Relaxed structures: Fm-3m Pt(111) on C2/c SnNb2O6(100)

4 cells of Pt(111) on 1 of SnNb2O6(100), with [1-21] along [010]; the film is strained by +1.2% and −0.3% in the plane and −0.4% along its normal. The learned potential PET-MAD placed the film on the substrate, for up to three pairs of terminations. DFT then relaxed up to 6 Å on each side of the interface, with the rest of the substrate held and the rest of the film rigid, and the same atoms of each slab alone.

The interface (12 Nb, 36 O, 24 Pt and 6 Sn atoms), relaxed in r2SCAN+rVV10:
78
Lattice="4.8764 0 0 0 5.5504 0 0 0 51.2" pbc="T T F"
Sn 1.002 0.714 6.518
O 1.975 4.568 7.291
O 2.613 1.699 7.412
O 4.797 0.149 8.369
O 0.109 2.809 8.46
Nb 1.266 4.153 8.927
Nb 3.534 1.459 8.963
O 2.714 3.182 9.826
O 2.186 0.389 9.854
O 0.252 4.394 10.828
O 4.595 1.603 10.888
Nb 1.17 0.624 11.73
Nb 3.706 3.399 11.73
O 2.236 2.053 12.188
O 2.641 4.829 12.188
O 0.387 0.192 13.387
O 4.489 2.967 13.387
Sn 3.736 1.088 14.623
Sn 1.141 3.863 14.623
O 0.387 1.984 15.86
O 4.489 4.759 15.86
O 2.236 0.122 17.058
O 2.641 2.897 17.058
Nb 1.17 1.551 17.516
Nb 3.706 4.326 17.516
O 4.569 0.594 18.366
O 0.307 3.369 18.366
O 2.131 1.731 19.419
O 2.745 4.506 19.419
Nb 3.608 0.774 20.269
Nb 1.268 3.55 20.269
O 4.674 2.203 20.727
O 0.203 4.978 20.727
O 2.825 0.342 21.926
O 2.051 3.117 21.926
Sn 1.298 1.238 23.162
Sn 3.579 4.013 23.162
O 2.825 2.134 24.399
O 2.051 4.909 24.399
O 4.674 0.272 25.598
O 0.203 3.047 25.598
Nb 3.618 1.697 26.045
Nb 1.282 4.462 26.073
O 2.723 3.484 26.919
O 2.207 0.669 26.98
O 4.63 1.929 27.92
O 0.246 4.701 27.916
Nb 1.167 0.959 28.8
Nb 3.765 3.636 28.856
O 2.397 2.23 29.311
O 2.499 4.893 29.555
O 4.82 3.331 30.309
O 0.367 0.503 30.382
Sn 1.312 4.49 31.316
Pt 2.192 0.377 33.402
Pt 2.191 3.096 33.355
Pt 4.594 1.74 33.45
Pt 4.577 4.52 33.472
Pt 0.552 0.372 35.731
Pt 2.981 1.765 35.695
Pt 0.559 3.142 35.724
Pt 2.983 4.533 35.731
Pt 3.814 0.38 37.972
Pt 1.391 1.764 37.953
Pt 3.815 3.149 37.968
Pt 1.368 4.539 37.956
Pt 2.202 0.377 40.186
Pt 4.64 1.765 40.186
Pt 2.202 3.152 40.186
Pt 4.64 4.54 40.186
Pt 0.58 0.377 42.422
Pt 3.018 1.765 42.422
Pt 0.58 3.152 42.422
Pt 3.018 4.54 42.422
Pt 3.836 0.38 44.699
Pt 1.398 1.768 44.699
Pt 3.836 3.155 44.699
Pt 1.398 4.543 44.699

The slab of C2/c SnNb2O6(100) alone (12 Nb, 36 O and 6 Sn atoms), relaxed in r2SCAN+rVV10:
54
Lattice="4.8764 0 0 0 5.5504 0 0 0 38.4" pbc="T T F"
Sn 1.002 0.714 6.825
O 1.975 4.568 7.598
O 2.613 1.699 7.718
O 4.797 0.149 8.675
O 0.109 2.809 8.767
Nb 1.266 4.153 9.233
Nb 3.534 1.459 9.27
O 2.714 3.182 10.132
O 2.186 0.389 10.16
O 0.252 4.394 11.135
O 4.595 1.603 11.194
Nb 1.17 0.624 12.037
Nb 3.706 3.399 12.037
O 2.236 2.053 12.495
O 2.641 4.829 12.495
O 0.387 0.192 13.693
O 4.489 2.967 13.693
Sn 3.736 1.088 14.93
Sn 1.141 3.863 14.93
O 0.387 1.984 16.166
O 4.489 4.759 16.166
O 2.236 0.122 17.365
O 2.641 2.897 17.365
Nb 1.17 1.551 17.823
Nb 3.706 4.326 17.823
O 4.569 0.594 18.673
O 0.307 3.369 18.673
O 2.131 1.731 19.726
O 2.745 4.506 19.726
Nb 3.608 0.774 20.576
Nb 1.268 3.55 20.576
O 4.674 2.203 21.034
O 0.203 4.978 21.034
O 2.825 0.342 22.232
O 2.051 3.117 22.232
Sn 1.298 1.238 23.469
Sn 3.579 4.013 23.469
O 2.825 2.134 24.705
O 2.051 4.909 24.705
O 4.674 0.272 25.904
O 0.203 3.047 25.904
Nb 3.605 1.694 26.354
Nb 1.278 4.47 26.369
O 2.727 3.489 27.208
O 2.181 0.7 27.268
O 0.265 4.691 28.238
O 4.594 1.899 28.266
Nb 3.783 3.63 29.119
Nb 1.176 0.939 29.16
O 2.308 2.31 29.645
O 2.534 4.959 29.714
O 4.692 3.364 30.677
O 0.459 0.491 30.782
Sn 1.44 4.338 31.543

The strained slab of Fm-3m Pt(111) alone (24 Pt atoms), relaxed in r2SCAN+rVV10:
24
Lattice="4.8764 0 0 0 5.5504 0 0 0 25.6" pbc="T T F"
Pt 2.132 0.4 7.203
Pt 4.571 1.788 7.203
Pt 2.131 3.175 7.204
Pt 4.57 4.563 7.204
Pt 0.53 0.399 9.47
Pt 2.968 1.787 9.47
Pt 0.529 3.174 9.471
Pt 2.967 4.562 9.47
Pt 3.799 0.399 11.697
Pt 1.361 1.786 11.697
Pt 3.799 3.174 11.697
Pt 1.361 4.562 11.697
Pt 2.183 0.399 13.917
Pt 4.621 1.786 13.917
Pt 2.183 3.174 13.917
Pt 4.621 4.562 13.917
Pt 0.561 0.399 16.154
Pt 2.999 1.786 16.154
Pt 0.561 3.174 16.154
Pt 2.999 4.562 16.154
Pt 3.817 0.402 18.431
Pt 1.379 1.789 18.431
Pt 3.817 3.177 18.431
Pt 1.379 4.565 18.431
